Relaxed surfaces of Mo (Im-3m)

Miller indices refer to the conventional cell with roughly a = 3.1 Å. A slab's termination, or an adsorbate's site, needn't be the most stable one. Unless it was free, the lattice is the bulk crystal's, which may come from another functional.

A (310) slab (Mo9), relaxed in r2SCAN:
9
Lattice="3.1509 0 0 -1.5755 4.982 0 0 0 22.5513" pbc="T T F"
Mo 1.575 4.89 7.498
Mo 0 3.054 8.282
Mo 1.575 1.005 9.259
Mo 1.575 3.984 10.288
Mo 0 1.993 11.276
Mo 1.575 0.001 12.263
Mo 1.575 2.981 13.292
Mo 0 0.932 14.269
Mo 0 4.078 15.054

A (310) slab with OH added as an adsorbate (HMo27O), relaxed in r2SCAN with the first 15 atoms held:
29
Lattice="-4.7264 4.982 0 -4.7264 -4.982 0 0 0 22.5513" pbc="T T F"
Mo -6.302 -0.092 6.248
Mo -3.151 -0.092 6.248
Mo -4.726 4.89 6.248
Mo -4.726 -1.928 7.032
Mo -6.302 3.054 7.032
Mo -3.151 3.054 7.032
Mo -7.877 1.005 8.009
Mo -4.726 1.005 8.009
Mo -1.575 1.005 8.009
Mo -6.302 -0.998 9.038
Mo -3.151 -0.998 9.038
Mo -4.726 3.984 9.038
Mo -4.726 -2.989 10.026
Mo -6.302 1.993 10.026
Mo -3.151 1.993 10.026
Mo -7.877 0.008 11.014
Mo -4.734 0.007 11.021
Mo -1.568 0.007 11.021
Mo -3.151 -2 12.011
Mo -6.289 -1.982 12.06
Mo -4.74 3 12.06
Mo -4.726 -4.041 13.011
Mo -6.302 0.942 13.011
Mo -3.151 0.958 12.959
Mo -7.877 -0.871 13.796
Mo -4.628 -0.946 13.883
Mo -1.673 -0.946 13.883
O -3.151 -1.348 15.368
H -3.151 -2.28 15.632

A (310) slab with OH added as an adsorbate (HMo27O), relaxed in r2SCAN with the first 15 atoms held:
29
Lattice="-4.7264 4.982 0 -4.7264 -4.982 0 0 0 22.5513" pbc="T T F"
Mo -6.302 -0.092 6.248
Mo -3.151 -0.092 6.248
Mo -4.726 4.89 6.248
Mo -4.726 -1.928 7.032
Mo -6.302 3.054 7.032
Mo -3.151 3.054 7.032
Mo -7.877 1.005 8.009
Mo -4.726 1.005 8.009
Mo -1.575 1.005 8.009
Mo -6.302 -0.998 9.038
Mo -3.151 -0.998 9.038
Mo -4.726 3.984 9.038
Mo -4.726 -2.989 10.026
Mo -6.302 1.993 10.026
Mo -3.151 1.993 10.026
Mo -7.882 0.001 11.027
Mo -4.727 0.017 11.009
Mo -1.571 0 11.027
Mo -6.286 -2.012 12.026
Mo -3.167 -2.012 12.026
Mo -4.726 3 12.028
Mo -4.727 -3.985 13.038
Mo -6.312 0.949 13.008
Mo -3.14 0.948 13.007
Mo -7.845 -0.856 13.846
Mo -4.724 -0.922 13.767
Mo -1.606 -0.859 13.845
O -4.727 4.965 15.073
H -4.727 -4.467 15.875

A (310) slab with OH added as an adsorbate (HMo27O), relaxed in r2SCAN with the first 15 atoms held:
29
Lattice="-4.7264 4.982 0 -4.7264 -4.982 0 0 0 22.5513" pbc="T T F"
Mo -6.302 -0.092 6.248
Mo -3.151 -0.092 6.248
Mo -4.726 4.89 6.248
Mo -4.726 -1.928 7.032
Mo -6.302 3.054 7.032
Mo -3.151 3.054 7.032
Mo -7.877 1.005 8.009
Mo -4.726 1.005 8.009
Mo -1.575 1.005 8.009
Mo -6.302 -0.998 9.038
Mo -3.151 -0.998 9.038
Mo -4.726 3.984 9.038
Mo -4.726 -2.989 10.026
Mo -6.302 1.993 10.026
Mo -3.151 1.993 10.026
Mo -7.877 0.004 11.018
Mo -4.727 0.008 11.011
Mo -1.575 0.007 11.011
Mo -6.306 -1.993 12.042
Mo -4.722 2.989 12.043
Mo -3.15 -1.994 12.062
Mo -4.72 -4.056 12.995
Mo -6.311 0.926 12.995
Mo -3.151 0.934 13.004
Mo -4.714 -0.891 13.799
Mo -1.586 -0.889 13.801
Mo -7.881 -0.974 13.945
O -7.886 -1.465 15.789
H -3.173 2.595 16.072
